Relaxed crystal structures

Li3AlCrO5 (Pna21), relaxed in r2SCAN+U:
{"group": "Pna2_1", "cell": {"a": 5.362, "b": 15.82, "c": 4.877}, "sites": [["Li", "4a", 0.1642, 0.0009, 0], ["Li", "4a", 0.1695, 0.1997, 0.009], ["Li", "4a", 0.1705, 0.601, 0.0013], ["Al", "4a", 0.1662, 0.7981, 0.0101], ["Cr", "4a", 0.1644, 0.4029, 0.002], ["O", "4a", 0.149, 0.2107, 0.4134], ["O", "4a", 0.1445, 0.6012, 0.4044], ["O", "4a", 0.1772, 0.8075, 0.3743], ["O", "4a", 0.1853, 0.9937, 0.4009], ["O", "4a", 0.1923, 0.3902, 0.375]]}

LiAlCr4O6 (C222), relaxed in r2SCAN+U:
{"group": "C222", "cell": {"a": 4.21, "b": 14.99, "c": 4.232}, "sites": [["Al", "2a", 0, 0, 0], ["Li", "2c", 0.5, 0, 0.5], ["Cr", "4g", 0, 0.3389, 0], ["Cr", "4h", 0, 0.1612, 0.5], ["O", "8l", 0.2351, 0.0717, 0.7647], ["O", "4k", 0.25, 0.25, 0.7512]]}

Al2O3 (C2/m), relaxed in r2SCAN+U:
{"group": "C2/m", "cell": {"a": 11.808, "b": 2.909, "c": 5.62, "beta": 104.05}, "sites": [["Al", "4i", 0.0904, 0, 0.7957], ["Al", "4i", 0.342, 0, 0.6828], ["O", "4i", 0.1606, 0, 0.1089], ["O", "4i", 0.4952, 0, 0.2573], ["O", "4i", 0.8265, 0, 0.433]]}

Al8Cr3O15 (P2/m), relaxed in r2SCAN+U:
{"group": "P2/m", "cell": {"a": 30.881, "b": 2.924, "c": 5.684, "beta": 90.33}, "sites": [["Cr", "2m", -0.0008, 0, 0.2492], ["Cr", "2n", 0.0884, 0.5, 0.0091], ["Cr", "2n", 0.0881, 0.5, 0.4968], ["Al", "2m", 0.1692, 0, 0.7551], ["Al", "2n", 0.1894, 0.5, 0.2414], ["Al", "2m", 0.2588, 0, 0.5107], ["Al", "2n", 0.2821, 0.5, 0.0006], ["Al", "2n", 0.3503, 0.5, 0.5026], ["Al", "2m", 0.3741, 0, 0.9899], ["Al", "2n", 0.4421, 0.5, 0.2615], ["Al", "2m", 0.4661, 0, 0.749], ["O", "2n", 0.0432, 0.5, 0.2507], ["O", "2n", 0.0442, 0.5, 0.7524], ["O", "2n", 0.131, 0.5, 0.2566], ["O", "2n", 0.1355, 0.5, 0.7512], ["O", "2m", 0.1936, 0, 0.0308], ["O", "2m", 0.1965, 0, 0.4826], ["O", "2n", 0.2527, 0.5, 0.2737], ["O", "2n", 0.257, 0.5, 0.7211], ["O", "2m", 0.3138, 0, 0.0105], ["O", "2m", 0.3188, 0, 0.4923], ["O", "2n", 0.3754, 0.5, 0.7814], ["O", "2n", 0.3799, 0.5, 0.2303], ["O", "2m", 0.4364, 0, 0.021], ["O", "2m", 0.4408, 0, 0.4704], ["O", "2n", 0.4977, 0.5, 0.7591]]}

Li9Al13Cr6O30 (P2/m), relaxed in r2SCAN+U:
{"group": "P2/m", "cell": {"a": 31.865, "b": 2.848, "c": 5.743, "beta": 91.2}, "sites": [["Cr", "2m", -0.0011, 0, 0.2494], ["Cr", "2n", 0.0861, 0.5, 0.0187], ["Cr", "2n", 0.0859, 0.5, 0.5015], ["Al", "2m", 0.164, 0, 0.7693], ["Al", "2n", 0.1849, 0.5, 0.26], ["Al", "2m", 0.2511, 0, 0.5175], ["Al", "2n", 0.3133, 0.5, 0.7604], ["Al", "2m", 0.3756, 0, 0.0071], ["Al", "2n", 0.4378, 0.5, 0.2534], ["Al", "1g", 0.5, 0, 0.5], ["Li", "2m", 0.251, 0, 0.0142], ["Li", "2n", 0.3135, 0.5, 0.2615], ["Li", "2m", 0.3756, 0, 0.5068], ["Li", "2n", 0.4378, 0.5, 0.7534], ["Li", "1d", 0.5, 0, 0], ["O", "2n", 0.0424, 0.5, 0.2544], ["O", "2n", 0.044, 0.5, 0.7557], ["O", "2n", 0.1277, 0.5, 0.2664], ["O", "2n", 0.1308, 0.5, 0.7633], ["O", "2m", 0.1885, 0, 0.043], ["O", "2m", 0.1903, 0, 0.5024], ["O", "2n", 0.2544, 0.5, 0.7406], ["O", "2n", 0.2456, 0.5, 0.2956], ["O", "2m", 0.3161, 0, 0.9867], ["O", "2m", 0.3106, 0, 0.5328], ["O", "2n", 0.3783, 0.5, 0.2325], ["O", "2n", 0.3728, 0.5, 0.7813], ["O", "2m", 0.4405, 0, 0.4789], ["O", "2m", 0.4351, 0, 0.0278], ["O", "2n", 0.4973, 0.5, 0.2745]]}

CrO (P42/mmc), relaxed in HSE06:
{"group": "P4_2/mmc", "cell": {"a": 2.963, "c": 5.334}, "sites": [["Cr", "2c", 0, 0.5, 0], ["O", "2e", 0, 0, 0.25]]}

Li9Al13Cr6O30 (P-1), relaxed in r2SCAN+U:
{"group": "P-1", "cell": {"a": 2.811, "b": 5.85, "c": 31.351, "alpha": 88.36, "beta": 89.58, "gamma": 88.82}, "sites": [["Li", "1a", 0, 0, 0], ["Li", "2i", 0.0025, 0.4993, 0.8738], ["Li", "2i", 0.0124, 0.0231, 0.745], ["Li", "2i", 0.496, 0.2515, 0.1898], ["Li", "2i", 0.4988, 0.7509, 0.0631], ["Al", "1c", 0, 0.5, 0], ["Al", "2i", 0.0022, 0.9974, 0.8739], ["Al", "2i", 0.0031, 0.4839, 0.7472], ["Al", "2i", 0.0108, 0.0016, 0.3771], ["Al", "2i", 0.4974, 0.2458, 0.3125], ["Al", "2i", 0.4969, 0.7527, 0.1887], ["Al", "2i", 0.4989, 0.251, 0.063], ["Cr", "2i", 0.0039, 0.519, 0.3775], ["Cr", "2i", 0.4944, 0.2427, 0.5436], ["Cr", "2i", 0.4975, 0.744, 0.544], ["O", "2i", 0.0031, 0.5297, 0.1918], ["O", "2i", 0.0038, 0.0419, 0.3202], ["O", "2i", 0.0047, 0.0085, 0.4474], ["O", "2i", 0.0045, 0.0282, 0.0655], ["O", "2i", 0.0051, 0.508, 0.4464], ["O", "2i", 0.0067, 0.526, 0.9394], ["O", "2i", 0.0091, 0.0241, 0.8133], ["O", "2i", 0.0105, 0.5341, 0.684], ["O", "2i", 0.4686, 0.2044, 0.6145], ["O", "2i", 0.4742, 0.2279, 0.3811], ["O", "2i", 0.4907, 0.7291, 0.2493], ["O", "2i", 0.4922, 0.2252, 0.1237], ["O", "2i", 0.4944, 0.723, 0.9976], ["O", "2i", 0.4962, 0.712, 0.7446], ["O", "2i", 0.4965, 0.221, 0.8716]]}

Li9Al13Cr6O30 (P2/m), relaxed in r2SCAN+U:
{"group": "P2/m", "cell": {"a": 32.053, "b": 2.848, "c": 5.743, "beta": 96.34}, "sites": [["Cr", "1a", 0, 0, 0], ["Cr", "1c", 0, 0, 0.5], ["Cr", "2n", 0.0861, 0.5, 0.8101], ["Cr", "2n", 0.0859, 0.5, 0.2959], ["Al", "2m", 0.1642, 0, 0.6014], ["Al", "2n", 0.1848, 0.5, 0.1023], ["Al", "2m", 0.251, 0, 0.3928], ["Al", "2n", 0.3133, 0.5, 0.6671], ["Al", "2m", 0.3755, 0, 0.9449], ["Al", "2n", 0.4378, 0.5, 0.2223], ["Al", "1g", 0.5, 0, 0.5], ["Li", "2m", 0.251, 0, 0.89], ["Li", "2n", 0.3134, 0.5, 0.1682], ["Li", "2m", 0.3756, 0, 0.4446], ["Li", "2n", 0.4378, 0.5, 0.7223], ["Li", "1d", 0.5, 0, 0], ["O", "2n", 0.0429, 0.5, 0.0257], ["O", "2n", 0.0435, 0.5, 0.5273], ["O", "2n", 0.1276, 0.5, 0.0801], ["O", "2n", 0.1309, 0.5, 0.5786], ["O", "2m", 0.1885, 0, 0.8874], ["O", "2m", 0.1903, 0, 0.3473], ["O", "2n", 0.2544, 0.5, 0.6177], ["O", "2n", 0.2456, 0.5, 0.1682], ["O", "2m", 0.3161, 0, 0.8947], ["O", "2m", 0.3106, 0, 0.4381], ["O", "2n", 0.3783, 0.5, 0.1717], ["O", "2n", 0.3728, 0.5, 0.7177], ["O", "2m", 0.4405, 0, 0.4492], ["O", "2m", 0.435, 0, 0.9953], ["O", "2n", 0.4973, 0.5, 0.2731]]}

Li2Al2CrO5 (C2/m), relaxed in r2SCAN+U:
{"group": "C2/m", "cell": {"a": 42.988, "b": 2.801, "c": 5.726, "beta": 95.04}, "sites": [["Cr", "4i", 0.032, 0, 0.2737], ["Cr", "4i", 0.0326, 0, 0.7695], ["Al", "4i", 0.5874, 0, 0.0449], ["Al", "4i", 0.1334, 0, 0.3249], ["Al", "4i", 0.6801, 0, 0.5948], ["Al", "4i", 0.2267, 0, 0.865], ["Li", "4i", 0.5869, 0, 0.562], ["Li", "4i", 0.1336, 0, 0.8246], ["Li", "4i", 0.6801, 0, 0.0955], ["Li", "4i", 0.2267, 0, 0.3651], ["O", "4i", 0.5404, 0, 0.0287], ["O", "4i", 0.5363, 0, 0.5233], ["O", "4i", 0.0884, 0, 0.2777], ["O", "4i", 0.0853, 0, 0.828], ["O", "4i", 0.6354, 0, 0.552], ["O", "4i", 0.6316, 0, 0.0985], ["O", "4i", 0.1822, 0, 0.8225], ["O", "4i", 0.1779, 0, 0.3679], ["O", "4i", 0.7288, 0, 0.0926], ["O", "4i", 0.7246, 0, 0.6375]]}

Li2Al2CrO5 (C2/m), relaxed in r2SCAN+U:
{"group": "C2/m", "cell": {"a": 43.87, "b": 2.82, "c": 5.766, "beta": 90.5}, "sites": [["Cr", "4i", 0.038, 0, 0.4052], ["Cr", "4i", 0.0383, 0, 0.9007], ["Al", "4i", 0.5918, 0, 0.1417], ["Al", "4i", 0.1368, 0, 0.3934], ["Al", "4i", 0.6821, 0, 0.6362], ["Al", "4i", 0.2274, 0, 0.8788], ["Li", "4i", 0.5927, 0, 0.6618], ["Li", "4i", 0.1371, 0, 0.8955], ["Li", "4i", 0.6822, 0, 0.1371], ["Li", "4i", 0.2274, 0, 0.3789], ["O", "4i", 0.5459, 0, 0.1549], ["O", "4i", 0.5362, 0, 0.6527], ["O", "4i", 0.0931, 0, 0.3737], ["O", "4i", 0.0904, 0, 0.9262], ["O", "4i", 0.6387, 0, 0.6186], ["O", "4i", 0.6351, 0, 0.17], ["O", "4i", 0.184, 0, 0.8614], ["O", "4i", 0.1802, 0, 0.4118], ["O", "4i", 0.7293, 0, 0.1038], ["O", "4i", 0.7254, 0, 0.6539]]}

Li9Al13Cr6O30 (P2/m), relaxed in r2SCAN+U:
{"group": "P2/m", "cell": {"a": 31.645, "b": 2.876, "c": 5.816, "beta": 91.21}, "sites": [["Cr", "2m", -0.0009, 0, 0.2497], ["Cr", "2n", 0.087, 0.5, 0.0165], ["Cr", "2n", 0.0868, 0.5, 0.504], ["Al", "2m", 0.1658, 0, 0.77], ["Al", "2n", 0.1855, 0.5, 0.2594], ["Al", "2m", 0.2516, 0, 0.5167], ["Al", "2n", 0.3137, 0.5, 0.7604], ["Al", "2m", 0.3758, 0, 0.0072], ["Al", "2n", 0.4379, 0.5, 0.2534], ["Al", "1g", 0.5, 0, 0.5], ["Li", "2m", 0.2518, 0, 0.0143], ["Li", "2n", 0.3137, 0.5, 0.2617], ["Li", "2m", 0.3758, 0, 0.5067], ["Li", "2n", 0.4379, 0.5, 0.7534], ["Li", "1d", 0.5, 0, 0], ["O", "2n", 0.0428, 0.5, 0.2548], ["O", "2n", 0.0445, 0.5, 0.7557], ["O", "2n", 0.1283, 0.5, 0.2661], ["O", "2n", 0.1324, 0.5, 0.7638], ["O", "2m", 0.1893, 0, 0.0444], ["O", "2m", 0.1909, 0, 0.5014], ["O", "2n", 0.2545, 0.5, 0.7381], ["O", "2n", 0.2465, 0.5, 0.297], ["O", "2m", 0.3162, 0, 0.9843], ["O", "2m", 0.3113, 0, 0.5351], ["O", "2n", 0.3783, 0.5, 0.2302], ["O", "2n", 0.3733, 0.5, 0.7837], ["O", "2m", 0.4403, 0, 0.4766], ["O", "2m", 0.4355, 0, 0.0302], ["O", "2n", 0.4976, 0.5, 0.2768]]}
